Rb5PF2 (P4/mmm)

This crystal was derived from Na5PH2 (P4/mmm; itself a randomly generated crystal) by replacing Na by Rb, then replacing H by F.

Method
The geometry is from PBE+D3(BJ) (VASP, 520 eV cutoff) under symmetry constraints. Values from the machine-learned potential PET-MAD-S 1.6+D3(BJ) follow a separate relaxation.

Computing times, on virtual CPUs of a shared server
Method | k-points | One run
PBE+D3(BJ) (VASP) | 5×5×3 | 2.1 min on 1 CPU
PET-MAD-S 1.6+D3(BJ) | n/a | under 1 s on 1 CPU
One run is the wall time to compute the 8-atom cell from scratch, at fixed geometry with those k-points, plus any analysis of its bands, orbitals and charges, which differs between methods.

A machine-learned potential finds that this structure, once disturbed, distorts and gains at least 66 meV per atom. The formation energy's elemental references include orthorhombic P.

Structure
The crystal is tetragonal (P4/mmm). Its primitive cell in JSON:
{"lattice_angstrom": [[5.484, 0.0, 0.0], [0.0, 5.484, 0.0], [0.0, 0.0, 9.193]], "species": ["F", "F", "Rb", "Rb", "Rb", "Rb", "Rb", "P"], "fractional": [[0.5, 0.5, 0.2052], [0.5, 0.5, 0.7948], [0.5, 0.0, 0.2458], [0.0, 0.5, 0.2458], [0.5, 0.0, 0.7542], [0.0, 0.5, 0.7542], [0.5, 0.5, 0.5], [0.0, 0.0, 0.5]]}

Properties
Method | Formation energy (eV/atom) | Volume per atom (Å³)
PBE+D3(BJ) | −1.382 | 34.56
PET-MAD-S 1.6+D3(BJ) | −1.554 | 33.96

It has no band gap in PBE+D3(BJ).

Stability
At 0 K, PET-MAD-S 1.6+D3(BJ) finds almost no stiffness against one strain.